Relaxed structures: Fd-3m ScNi2(111) on Fm-3m CaO(100)

3 cells of ScNi2(111) on 5 of CaO(100), with [10-1] along [001]; the film is strained by −0.9% and −4.6% in the plane and +2.1% along its normal. The learned potential PET-MAD placed the film on the substrate, for up to three pairs of terminations. DFT then relaxed up to 6 Å on each side of the interface, with the rest of the substrate held and the rest of the film rigid, and the same atoms of each slab alone.

The interface (40 Ca, 36 Ni, 40 O and 18 Sc atoms), relaxed in r2SCAN+rVV10:
134
Lattice="3.3892 3.3892 0 -10.1675 6.7783 0 0 0 44.8" pbc="T T F"
Ca -1.694 1.692 7.254
O -3.39 3.386 7.285
O -0.001 3.386 7.285
Ca -5.083 5.081 7.254
Ca -1.694 5.081 7.254
O -6.779 6.775 7.285
O -3.39 6.775 7.285
Ca -8.472 8.47 7.254
Ca -5.083 8.47 7.254
O -6.779 10.165 7.285
O -1.695 1.694 9.63
O 1.694 1.694 9.63
Ca -3.389 3.388 9.62
Ca 0.001 3.388 9.62
Ca 3.39 3.388 9.62
O -5.085 5.084 9.63
O -1.695 5.084 9.63
Ca -6.778 6.777 9.62
Ca -3.389 6.777 9.62
O -5.085 8.473 9.63
O 0 0 12.011
Ca -1.695 1.695 12.011
Ca 1.695 1.695 12.011
O -3.389 3.389 12.011
O 0 3.389 12.011
Ca -5.084 5.084 12.011
Ca -1.695 5.084 12.011
O -6.778 6.778 12.011
O -3.389 6.778 12.011
Ca -5.084 8.473 12.011
Ca 0 0 14.408
O -1.695 1.695 14.408
O 1.695 1.695 14.408
Ca -3.389 3.389 14.408
Ca 0 3.389 14.408
O -5.084 5.084 14.408
O -1.695 5.084 14.408
Ca -6.778 6.778 14.408
Ca -3.389 6.778 14.408
O -5.084 8.473 14.408
O 0 0 16.804
Ca -1.695 1.695 16.804
Ca 1.695 1.695 16.804
O -3.389 3.389 16.804
O 0 3.389 16.804
Ca -5.084 5.084 16.804
Ca -1.695 5.084 16.804
O -6.778 6.778 16.804
O -3.389 6.778 16.804
Ca -5.084 8.473 16.804
Ca 0 0 19.201
O -1.695 1.695 19.201
O 1.695 1.695 19.201
Ca -3.389 3.389 19.201
Ca 0 3.389 19.201
O -5.084 5.084 19.201
O -1.695 5.084 19.201
Ca -6.778 6.778 19.201
Ca -3.389 6.778 19.201
O -5.084 8.473 19.201
O -3.374 3.374 21.541
Ca -5.092 5.093 21.512
Ca -1.684 5.074 21.501
O -3.405 6.795 21.541
Ca -1.703 1.704 21.636
O 0.034 3.357 21.645
Ca -5.073 8.463 21.639
O -6.808 6.809 21.653
Ca -8.471 8.472 21.676
O -10.165 6.776 21.757
O -5.091 5.092 23.728
O -1.684 5.074 23.699
Ca -3.524 3.524 23.912
Ca -3.246 6.636 23.893
Ca -0.119 3.51 24.038
Ca -6.661 6.664 24.065
O 1.695 1.696 24.21
O -1.81 1.812 24.154
O -4.955 8.347 24.178
Ca -6.769 10.161 24.194
Sc -2.195 2.198 26.213
Sc -4.524 7.919 26.233
Sc 1.675 1.717 26.334
Ni -0.039 0.044 27.399
Ni -1.134 4.526 27.489
Ni -3.409 5.135 27.515
Ni -5.715 5.72 27.543
Ni -1.749 6.801 27.515
Ni -0.501 2.249 27.845
Ni 1.143 3.892 27.844
Ni -7.958 6.335 27.782
Ni -6.334 7.96 27.781
Sc -2.927 2.929 29.035
Sc -3.977 7.368 29.074
Sc 1.641 1.748 29.332
Ni -4.758 4.759 29.525
Ni -0.308 3.7 29.682
Ni -5.953 9.344 29.666
Sc -1.045 1.046 30.247
Sc -2.123 5.515 30.17
Sc -6.601 6.605 30.223
Ni -3.832 3.833 31.615
Ni -6.079 4.386 31.625
Ni -4.381 6.081 31.625
Ni -4.955 8.345 31.634
Ni 0.676 2.715 31.676
Ni -1.584 3.28 31.68
Ni 0.109 4.975 31.681
Ni -8.915 7.215 31.689
Ni -7.213 8.918 31.689
Sc -1.012 1.014 33.166
Sc -2.141 5.533 33.166
Sc -6.66 6.663 33.166
Ni 1.634 1.758 33.661
Ni -2.885 2.888 33.661
Ni -4.015 7.407 33.661
Sc -0.238 3.63 34.213
Sc -4.757 4.76 34.213
Sc -5.886 9.279 34.213
Ni 0.327 1.371 35.64
Ni -1.935 1.935 35.642
Ni 2.027 3.062 35.642
Ni -2.492 4.192 35.642
Ni -7.011 5.322 35.642
Ni -0.803 5.89 35.64
Ni -3.065 6.453 35.642
Ni -5.322 7.02 35.64
Ni -7.584 7.583 35.642
Sc -0.223 3.618 37.215
Sc -4.742 4.748 37.215
Sc -5.872 9.267 37.215
Ni -0.976 0.987 37.551
Ni -2.106 5.506 37.551
Ni -6.625 6.636 37.551

The strained slab of Fd-3m ScNi2(111) alone (36 Ni and 18 Sc atoms), relaxed in r2SCAN+rVV10:
54
Lattice="3.3892 3.3892 0 -10.1675 6.7783 0 0 0 25.6" pbc="T T F"
Sc 1.616 1.783 7.189
Sc -2.903 2.913 7.189
Sc -4.033 7.432 7.189
Ni -0.087 0.094 8.522
Ni -0.65 2.329 8.548
Ni -5.169 3.459 8.548
Ni 1.065 4.044 8.546
Ni -1.217 4.613 8.522
Ni -3.454 5.173 8.546
Ni -5.736 5.742 8.522
Ni -7.972 6.303 8.546
Ni -6.298 7.978 8.548
Sc 1.611 1.783 10.04
Sc -2.908 2.913 10.04
Sc -4.038 7.432 10.04
Ni -0.268 3.665 10.508
Ni -4.787 4.794 10.508
Ni -5.917 9.313 10.508
Sc -1.009 1.015 11.069
Sc -2.139 5.534 11.069
Sc -6.658 6.663 11.069
Ni 0.686 2.707 12.529
Ni -1.568 3.273 12.534
Ni -3.833 3.837 12.529
Ni -6.087 4.402 12.534
Ni 0.123 4.962 12.534
Ni -4.396 6.092 12.534
Ni -8.915 7.222 12.533
Ni -4.963 8.355 12.529
Ni -7.217 8.921 12.534
Sc -1.004 1.009 14.034
Sc -2.134 5.528 14.034
Sc -6.653 6.658 14.034
Ni 1.642 1.753 14.528
Ni -2.877 2.883 14.528
Ni -4.007 7.402 14.528
Sc -0.23 3.625 15.081
Sc -4.749 4.755 15.081
Sc -5.879 9.274 15.081
Ni 0.334 1.366 16.508
Ni -1.928 1.93 16.51
Ni 2.034 3.057 16.509
Ni -2.485 4.187 16.509
Ni -7.003 5.317 16.509
Ni -0.796 5.885 16.508
Ni -3.058 6.448 16.51
Ni -5.314 7.015 16.508
Ni -7.576 7.578 16.51
Sc -0.215 3.613 18.083
Sc -4.734 4.743 18.083
Sc -5.864 9.262 18.083
Ni -0.968 0.982 18.419
Ni -2.098 5.501 18.419
Ni -6.617 6.631 18.419

The interface (40 Ca, 36 Ni, 40 O and 18 Sc atoms), relaxed in r2SCAN+rVV10:
134
Lattice="3.3892 3.3892 0 -10.1675 6.7783 0 0 0 43.2" pbc="T T F"
Ca -1.694 1.692 6.727
Ca -5.083 5.081 6.727
Ca -1.694 5.081 6.727
Ca -8.472 8.47 6.727
Ca -5.083 8.47 6.727
O -3.39 3.386 6.758
O -0.001 3.386 6.758
O -6.779 6.775 6.758
O -3.39 6.775 6.758
O -6.779 10.165 6.758
O -1.695 1.694 9.103
O 1.694 1.694 9.103
Ca -3.389 3.388 9.093
Ca 0.001 3.388 9.093
Ca 3.39 3.388 9.093
O -5.085 5.084 9.103
O -1.695 5.084 9.103
Ca -6.778 6.777 9.093
Ca -3.389 6.777 9.093
O -5.085 8.473 9.103
O 0 0 11.485
Ca -1.695 1.695 11.485
Ca 1.695 1.695 11.485
O -3.389 3.389 11.485
O 0 3.389 11.485
Ca -5.084 5.084 11.485
Ca -1.695 5.084 11.485
O -6.778 6.778 11.485
O -3.389 6.778 11.485
Ca -5.084 8.473 11.485
Ca 0 0 13.882
O -1.695 1.695 13.882
O 1.695 1.695 13.882
Ca -3.389 3.389 13.882
Ca 0 3.389 13.882
O -5.084 5.084 13.882
O -1.695 5.084 13.882
Ca -6.778 6.778 13.882
Ca -3.389 6.778 13.882
O -5.084 8.473 13.882
O 0 0 16.278
Ca -1.695 1.695 16.278
Ca 1.695 1.695 16.278
O -3.389 3.389 16.278
O 0 3.389 16.278
Ca -5.084 5.084 16.278
Ca -1.695 5.084 16.278
O -6.778 6.778 16.278
O -3.389 6.778 16.278
Ca -5.084 8.473 16.278
Ca 0 0 18.674
O -1.695 1.695 18.674
O 1.695 1.695 18.674
Ca -3.389 3.389 18.674
Ca 0 3.389 18.674
O -5.084 5.084 18.674
O -1.695 5.084 18.674
Ca -6.778 6.778 18.674
Ca -3.389 6.778 18.674
O -5.084 8.473 18.674
Ca -1.719 1.72 20.948
O -0.02 3.41 20.976
Ca -8.453 8.453 20.98
O -6.758 10.147 20.991
O -3.434 3.435 21.112
Ca -1.69 5.08 21.115
O -6.746 6.747 21.124
Ca -5.092 8.481 21.141
Ca -5.089 5.09 21.181
O -3.389 6.778 21.273
O -1.718 1.718 23.116
O 1.681 1.709 23.196
Ca -0.162 0.163 23.316
Ca 0.113 3.278 23.296
Ca -3.255 3.256 23.575
Ca -6.915 6.916 23.61
O -1.523 4.913 23.675
Ca -3.333 6.723 23.73
O -5.295 8.685 23.749
O -5.085 5.085 23.771
Sc -1.073 4.463 25.759
Sc -5.757 9.147 25.772
Sc -5.14 5.141 25.874
Ni -1.467 1.469 26.465
Ni -2.572 5.963 26.726
Ni -6.899 6.9 26.67
Sc 1.238 2.155 26.877
Sc -3.247 3.249 27.372
Sc -4.228 7.616 27.456
Ni -0.372 0.373 28.357
Ni -0.935 2.641 28.562
Ni 0.75 4.326 28.563
Ni -8.306 6.602 28.571
Ni -6.604 8.307 28.573
Ni -1.499 4.89 28.662
Ni -6.029 6.029 28.743
Ni -5.437 3.771 28.784
Ni -3.769 5.441 28.784
Sc 1.303 2.086 29.923
Sc -3.163 3.168 30.229
Sc -4.359 7.75 30.268
Ni -0.533 3.925 30.642
Ni -6.242 9.634 30.596
Ni -5.092 5.095 30.722
Sc -1.259 1.262 31.133
Sc -2.423 5.82 31.182
Sc -7.008 7.013 31.159
Ni 0.389 3.004 32.656
Ni -1.865 3.567 32.657
Ni -4.13 4.134 32.656
Ni -6.384 4.697 32.657
Ni -0.174 5.257 32.656
Ni -4.693 6.387 32.656
Ni -9.212 7.517 32.656
Ni -5.259 8.652 32.656
Ni -7.514 9.216 32.657
Sc -1.298 1.301 34.172
Sc -2.428 5.82 34.172
Sc -6.947 6.949 34.172
Ni 1.341 2.05 34.621
Ni -3.178 3.18 34.621
Ni -4.307 7.699 34.621
Sc -0.529 3.92 35.379
Sc -5.048 5.049 35.379
Sc -6.178 9.568 35.379
Ni 0.025 1.653 36.549
Ni -2.216 2.214 36.54
Ni 1.739 3.364 36.549
Ni -2.78 4.494 36.549
Ni -7.299 5.623 36.549
Ni -1.105 6.171 36.549
Ni -3.345 6.733 36.54
Ni -5.624 7.301 36.549
Ni -7.864 7.862 36.54

The strained slab of Fd-3m ScNi2(111) alone (36 Ni and 18 Sc atoms), relaxed in r2SCAN+rVV10:
54
Lattice="3.3892 3.3892 0 -10.1675 6.7783 0 0 0 24" pbc="T T F"
Sc -0.634 4.02 6.691
Sc -5.152 5.148 6.69
Sc -6.281 9.666 6.692
Ni -1.358 1.355 7.327
Ni -2.487 5.874 7.327
Ni -7.006 7.003 7.327
Sc 1.281 2.105 7.927
Sc -3.237 3.235 7.929
Sc -4.365 7.752 7.927
Ni -0.395 0.394 9.311
Ni -0.963 2.666 9.321
Ni -5.481 3.796 9.321
Ni 0.721 4.349 9.32
Ni -1.525 4.912 9.312
Ni -3.798 5.479 9.32
Ni -6.044 6.042 9.312
Ni -8.317 6.609 9.319
Ni -6.611 8.315 9.32
Sc 1.298 2.09 10.841
Sc -3.22 3.22 10.843
Sc -4.351 7.739 10.842
Ni -0.58 3.969 11.345
Ni -5.099 5.098 11.345
Ni -6.229 9.617 11.345
Sc -1.321 1.321 11.856
Sc -2.451 5.841 11.856
Sc -6.97 6.97 11.856
Ni 0.373 3.017 13.34
Ni -1.882 3.58 13.342
Ni -4.146 4.146 13.34
Ni -6.401 4.71 13.342
Ni -0.191 5.27 13.341
Ni -4.71 6.4 13.341
Ni -9.229 7.53 13.341
Ni -5.276 8.665 13.34
Ni -7.53 9.229 13.342
Sc -1.315 1.314 14.857
Sc -2.445 5.833 14.857
Sc -6.964 6.962 14.857
Ni 1.325 2.063 15.306
Ni -3.194 3.193 15.306
Ni -4.324 7.712 15.306
Sc -0.546 3.933 16.064
Sc -5.065 5.062 16.064
Sc -6.194 9.581 16.064
Ni 0.008 1.665 17.234
Ni -2.232 2.227 17.225
Ni 1.722 3.377 17.234
Ni -2.797 4.507 17.234
Ni -7.316 5.636 17.234
Ni -1.122 6.184 17.234
Ni -3.362 6.745 17.225
Ni -5.641 7.314 17.234
Ni -7.881 7.875 17.225

The interface (40 Ca, 36 Ni, 40 O and 18 Sc atoms), relaxed in r2SCAN+rVV10:
134
Lattice="3.3892 3.3892 0 -10.1675 6.7783 0 0 0 43.2" pbc="T T F"
Ca -1.694 1.692 6.762
O -3.39 3.386 6.793
O -0.001 3.386 6.793
Ca -5.083 5.081 6.762
Ca -1.694 5.081 6.762
O -6.779 6.775 6.793
O -3.39 6.775 6.793
Ca -8.472 8.47 6.762
Ca -5.083 8.47 6.762
O -6.779 10.165 6.793
O -1.695 1.694 9.138
O 1.694 1.694 9.138
Ca -3.389 3.388 9.128
Ca 0.001 3.388 9.128
Ca 3.39 3.388 9.128
O -5.085 5.084 9.138
O -1.695 5.084 9.138
Ca -6.778 6.777 9.128
Ca -3.389 6.777 9.128
O -5.085 8.473 9.138
O 0 0 11.52
Ca -1.695 1.695 11.52
Ca 1.695 1.695 11.52
O -3.389 3.389 11.52
O 0 3.389 11.52
Ca -5.084 5.084 11.52
Ca -1.695 5.084 11.52
O -6.778 6.778 11.52
O -3.389 6.778 11.52
Ca -5.084 8.473 11.52
Ca 0 0 13.916
O -1.695 1.695 13.916
O 1.695 1.695 13.916
Ca -3.389 3.389 13.916
Ca 0 3.389 13.916
O -5.084 5.084 13.916
O -1.695 5.084 13.916
Ca -6.778 6.778 13.916
Ca -3.389 6.778 13.916
O -5.084 8.473 13.916
O 0 0 16.313
Ca -1.695 1.695 16.313
Ca 1.695 1.695 16.313
O -3.389 3.389 16.313
O 0 3.389 16.313
Ca -5.084 5.084 16.313
Ca -1.695 5.084 16.313
O -6.778 6.778 16.313
O -3.389 6.778 16.313
Ca -5.084 8.473 16.313
Ca 0 0 18.709
O -1.695 1.695 18.709
O 1.695 1.695 18.709
Ca -3.389 3.389 18.709
Ca 0 3.389 18.709
O -5.084 5.084 18.709
O -1.695 5.084 18.709
Ca -6.778 6.778 18.709
Ca -3.389 6.778 18.709
O -5.084 8.473 18.709
Ca -1.695 1.683 21.105
O -3.37 3.413 21.122
O -0.025 3.399 21.116
O 3.355 3.404 21.076
Ca -5.094 5.093 21.1
Ca -1.676 5.109 21.112
O -6.767 6.753 21.07
O -3.376 6.762 21.109
Ca -8.476 8.456 21.069
Ca -5.101 8.475 21.064
O -8.489 8.446 23.328
O -5.103 8.464 23.309
Ca 0.046 3.313 23.486
Ca -3.32 3.469 23.465
O -1.642 5.175 23.518
Ca -6.838 6.789 23.476
Ca -3.457 6.841 23.483
Ca -6.772 10.106 23.487
O -1.76 1.687 23.563
O -5.081 5.054 23.555
Ni -1.31 5.503 25.471
Ni -2.232 1.726 25.595
Ni -5.03 4.827 25.565
Ni 0.029 1.302 26.148
Ni -0.627 3.427 26.139
Ni -5.538 7.045 26.123
Ni -7.857 7.607 26.083
Ni -6.122 9.22 26.138
Ni -3.247 6.482 26.197
Sc -2.986 3.974 26.959
Sc 1.735 3.057 27.244
Sc -7.216 5.323 27.212
Ni -0.158 4.961 27.783
Ni -4.697 5.825 27.916
Ni -9.148 7.16 28.012
Sc -0.944 2.293 28.44
Sc -2.085 6.62 28.412
Sc -6.498 7.906 28.456
Ni -3.169 2.783 29.896
Ni 3.064 3.373 29.94
Ni 0.802 3.921 29.86
Ni -1.471 4.473 29.896
Ni -3.738 5.014 29.941
Ni -5.992 5.564 29.918
Ni -4.299 7.279 29.89
Ni 1.378 1.666 29.952
Ni -8.23 6.172 29.957
Sc -0.895 2.209 31.397
Sc -2.024 6.728 31.397
Sc -6.543 7.858 31.397
Ni 1.752 2.95 31.929
Ni -2.767 4.08 31.929
Ni -7.286 5.21 31.929
Sc -0.122 4.825 32.42
Sc -4.641 5.955 32.42
Sc -9.16 7.085 32.42
Ni -1.252 0.861 33.944
Ni 0.448 2.564 33.944
Ni -1.818 3.13 33.948
Ni -4.071 3.694 33.944
Ni -6.337 4.259 33.948
Ni -2.381 5.38 33.944
Ni -6.9 6.51 33.944
Ni -5.201 8.213 33.944
Ni -7.467 8.778 33.948
Sc -0.118 4.822 35.344
Sc -4.637 5.952 35.344
Sc -9.156 7.082 35.344
Ni -0.864 2.176 35.931
Ni -1.993 6.694 35.931
Ni -6.512 7.824 35.931
Sc 1.795 2.907 36.51
Sc -2.724 4.037 36.51
Sc -7.243 5.167 36.51

The strained slab of Fd-3m ScNi2(111) alone (36 Ni and 18 Sc atoms), relaxed in r2SCAN+rVV10:
54
Lattice="3.3892 3.3892 0 -10.1675 6.7783 0 0 0 24" pbc="T T F"
Ni -2.243 1.867 6.732
Ni -0.56 3.546 6.734
Ni -5.079 4.676 6.734
Ni -3.373 6.385 6.732
Ni -7.892 7.515 6.732
Ni -6.209 9.194 6.734
Ni 0 1.3 6.756
Ni -1.13 5.819 6.756
Ni -5.649 6.949 6.756
Sc 1.705 2.988 7.906
Sc -2.814 4.118 7.906
Sc -7.333 5.247 7.906
Ni -0.161 4.857 8.657
Ni -4.68 5.987 8.657
Ni -9.199 7.117 8.657
Sc -0.913 2.219 9.151
Sc -2.043 6.738 9.151
Sc -6.562 7.867 9.151
Ni 1.352 1.648 10.646
Ni -3.167 2.777 10.646
Ni 3.049 3.342 10.645
Ni 0.791 3.908 10.649
Ni -1.47 4.471 10.645
Ni -3.728 5.037 10.649
Ni -5.989 5.601 10.645
Ni -8.247 6.167 10.649
Ni -4.297 7.296 10.646
Sc -0.904 2.211 12.12
Sc -2.034 6.73 12.12
Sc -6.553 7.86 12.12
Ni 1.743 2.952 12.652
Ni -2.776 4.082 12.652
Ni -7.295 5.212 12.652
Sc -0.131 4.827 13.143
Sc -4.65 5.957 13.143
Sc -9.169 7.087 13.143
Ni -1.261 0.863 14.667
Ni 0.438 2.566 14.667
Ni -1.827 3.132 14.671
Ni -4.081 3.696 14.667
Ni -6.346 4.261 14.671
Ni -2.391 5.382 14.667
Ni -6.91 6.511 14.667
Ni -5.21 8.215 14.667
Ni -7.476 8.78 14.671
Sc -0.127 4.824 16.067
Sc -4.646 5.954 16.067
Sc -9.165 7.084 16.067
Ni -0.873 2.178 16.654
Ni -2.002 6.697 16.654
Ni -6.521 7.826 16.654
Sc 1.786 2.909 17.232
Sc -2.733 4.039 17.232
Sc -7.252 5.168 17.232
